Relaxed structures: P-3m1 CaI2(0001) on R-3m CsICl2(12-32)

8 cells of CaI2(0001) on 2 of CsICl2(12-32), with [11-20] along [10-1-2]; the film is strained by +2.8% and −0.3% in the plane and −1.6% along its normal. The learned potential PET-MAD placed the film on the substrate, for up to three pairs of terminations. DFT then relaxed up to 6 Å on each side of the interface, with the rest of the substrate held and the rest of the film rigid, and the same atoms of each slab alone.

The interface (24 Ca, 40 Cl, 20 Cs and 68 I atoms), relaxed in r2SCAN+rVV10:
152
Lattice="-2.4612 8.5779 0 -14.0945 -8.5779 0 0 0 53.76" pbc="T T F"
Cl -8.747 -3.792 7.41
Cl -2.93 4.786 7.41
I -10.09 -1.761 8.131
I -4.274 6.817 8.131
Cs -14.234 -1.807 8.494
Cs -5.956 -1.807 8.494
Cl -11.431 0.281 8.955
Cl -3.153 0.281 8.955
Cl -13.28 -7.399 9.34
Cl -7.463 1.179 9.34
I -14.607 -5.406 10.173
I -8.79 3.172 10.173
Cs -10.421 -5.397 10.283
Cs -4.604 3.181 10.283
Cl -7.644 -3.369 11.059
Cl -1.827 5.209 11.059
Cl -12.277 -2.513 11.397
Cl -6.461 6.065 11.397
Cs -9.417 -0.416 12.141
Cs -1.139 -0.416 12.141
I -13.538 -0.435 12.217
I -5.26 -0.435 12.217
Cl -12.333 -6.939 13.011
Cl -6.516 1.639 13.011
Cl -11.158 2.466 13.333
Cl -2.88 2.466 13.333
Cs -14.095 -4.044 14.14
I -9.956 -4.044 14.14
Cs -8.278 4.534 14.14
I -4.139 4.534 14.14
Cl -11.214 -1.976 14.947
Cl -5.397 6.602 14.947
Cl -15.856 -1.149 15.27
Cl -7.579 -1.149 15.27
Cs -12.976 0.919 16.077
I -8.837 0.919 16.077
Cs -4.698 0.919 16.077
I -0.559 0.919 16.077
Cl -10.096 2.987 16.884
Cl -1.818 2.987 16.884
Cl -12.277 -4.764 17.206
Cl -6.46 3.814 17.206
I -13.535 -2.696 18.013
Cs -9.396 -2.696 18.013
I -5.257 -2.696 18.013
Cs -3.58 5.882 18.013
Cl -14.794 -0.628 18.82
Cl -6.516 -0.628 18.82
Cl -11.158 0.199 19.143
Cl -2.88 0.199 19.143
Cs -14.094 -6.311 19.95
I -12.417 2.267 19.95
Cs -8.278 2.267 19.95
I -4.139 2.267 19.95
Cl -11.214 -4.243 20.757
Cl -5.397 4.335 20.757
Cl -7.51 -3.416 21.088
Cl -1.754 5.153 21.089
I -8.797 -1.347 21.875
I -3.013 7.225 21.873
Cs -12.985 -1.379 21.999
Cs -4.679 -1.385 21.994
Cl -10.072 0.713 22.658
Cl -1.829 0.71 22.685
Cl -12.334 -6.954 22.954
Cl -6.446 1.527 23.141
Cs -9.421 -4.888 23.701
Cs -3.634 3.538 23.823
I -13.65 -4.957 23.924
I -7.751 3.578 24.039
Cl -14.997 -3.005 24.837
Cl -6.603 -2.994 24.86
Cl -5.049 6.463 24.974
Cl -11.1 -2.138 25.087
Cs -8.324 -0.055 25.694
I -12.363 0.045 25.692
Cs -16.402 0.051 25.652
I -3.952 -0.198 25.927
Cl -11.039 -6.355 26.261
Cl -5.398 1.708 26.902
I -6.354 -1.297 28.93
I -2.442 2.196 28.904
I -7.698 3.362 28.858
I -4.058 6.454 28.983
I -13.687 -3.187 29.065
I -12.536 -7.613 29.244
I -9.379 -4.278 29.155
I -10.565 -0.034 29.208
Ca -5.399 1.502 29.925
Ca -6.708 5.72 30.656
Ca -2.153 4.658 30.76
Ca -11.877 -5.015 30.864
Ca -0.99 0.317 30.924
Ca -9.921 2.519 30.905
Ca -8.674 -1.799 30.977
Ca -13.088 -0.77 30.959
I -3.74 -0.234 32.217
I -4.809 3.782 32.16
I -7.759 0.825 32.332
I -14.418 -5.7 32.597
I -6.667 -3.553 32.589
I -15.665 -1.5 32.635
I -12.443 1.785 32.636
I -11.205 -2.546 32.68
I -12.469 -7.496 35.958
I -9.253 -4.279 35.958
I -13.699 -3.207 35.958
I -6.037 -1.063 35.958
I -10.483 0.009 35.958
I -2.821 2.154 35.958
I -7.267 3.226 35.958
I -4.051 6.443 35.958
Ca -11.794 -4.987 37.71
Ca -8.578 -1.771 37.71
Ca -13.024 -0.698 37.71
Ca -0.915 0.374 37.71
Ca -5.362 1.446 37.71
Ca -9.809 2.518 37.71
Ca -2.146 4.663 37.71
Ca -6.593 5.735 37.71
I -14.335 -5.695 39.463
I -6.673 -3.55 39.463
I -11.119 -2.478 39.463
I -15.566 -1.406 39.463
I -3.457 -0.334 39.463
I -7.903 0.739 39.463
I -12.35 1.811 39.463
I -4.687 3.955 39.463
I -12.412 -7.463 42.897
I -9.196 -4.246 42.897
I -13.643 -3.174 42.897
I -5.98 -1.029 42.897
I -10.427 0.043 42.897
I -2.764 2.188 42.897
I -7.211 3.26 42.897
I -3.995 6.477 42.897
Ca -11.734 -4.95 44.65
Ca -8.518 -1.733 44.65
Ca -12.965 -0.661 44.65
Ca -0.855 0.411 44.65
Ca -5.302 1.484 44.65
Ca -9.749 2.556 44.65
Ca -2.086 4.7 44.65
Ca -6.533 5.773 44.65
I -14.274 -5.657 46.396
I -6.611 -3.512 46.396
I -11.058 -2.44 46.396
I -15.504 -1.368 46.396
I -3.395 -0.296 46.396
I -7.842 0.777 46.396
I -12.288 1.849 46.396
I -4.626 3.993 46.396

The strained slab of P-3m1 CaI2(0001) alone (24 Ca and 48 I atoms), relaxed in r2SCAN+rVV10:
72
Lattice="-2.4612 8.5779 0 -14.0945 -8.5779 0 0 0 30.72" pbc="T T F"
I -12.546 -7.562 6.675
I -9.33 -4.346 6.675
I -13.777 -3.273 6.675
I -6.114 -1.129 6.675
I -10.561 -0.057 6.675
I -2.898 2.088 6.675
I -7.345 3.16 6.675
I -4.129 6.377 6.675
Ca -11.869 -5.051 8.419
Ca -8.653 -1.835 8.419
Ca -13.099 -0.762 8.419
Ca -0.99 0.31 8.419
Ca -5.437 1.382 8.419
Ca -9.883 2.454 8.419
Ca -2.221 4.599 8.419
Ca -6.667 5.671 8.419
I -14.407 -5.756 10.171
I -6.744 -3.611 10.171
I -11.191 -2.539 10.171
I -15.638 -1.467 10.171
I -3.528 -0.395 10.171
I -7.975 0.677 10.171
I -12.421 1.75 10.171
I -4.759 3.894 10.171
I -12.486 -7.529 13.608
I -9.271 -4.312 13.608
I -13.717 -3.24 13.608
I -6.054 -1.095 13.608
I -10.501 -0.023 13.608
I -2.839 2.121 13.608
I -7.285 3.193 13.608
I -4.069 6.41 13.608
Ca -11.812 -5.02 15.36
Ca -8.596 -1.803 15.36
Ca -13.042 -0.731 15.36
Ca -0.933 0.341 15.36
Ca -5.38 1.413 15.36
Ca -9.826 2.486 15.36
Ca -2.164 4.63 15.36
Ca -6.61 5.702 15.36
I -14.353 -5.728 17.112
I -6.69 -3.583 17.112
I -11.137 -2.511 17.112
I -15.584 -1.439 17.112
I -3.474 -0.366 17.112
I -7.921 0.706 17.112
I -12.368 1.778 17.112
I -4.705 3.923 17.112
I -12.43 -7.495 20.546
I -9.214 -4.278 20.546
I -13.661 -3.206 20.546
I -5.998 -1.062 20.546
I -10.445 0.01 20.546
I -2.782 2.155 20.546
I -7.229 3.227 20.546
I -4.013 6.444 20.546
Ca -11.752 -4.983 22.3
Ca -8.536 -1.766 22.3
Ca -12.982 -0.694 22.3
Ca -0.873 0.379 22.3
Ca -5.32 1.451 22.3
Ca -9.767 2.523 22.3
Ca -2.104 4.668 22.3
Ca -6.551 5.74 22.3
I -14.292 -5.689 24.045
I -6.629 -3.545 24.045
I -11.076 -2.473 24.045
I -15.522 -1.401 24.045
I -3.413 -0.328 24.045
I -7.86 0.744 24.045
I -12.306 1.816 24.045
I -4.644 3.961 24.045
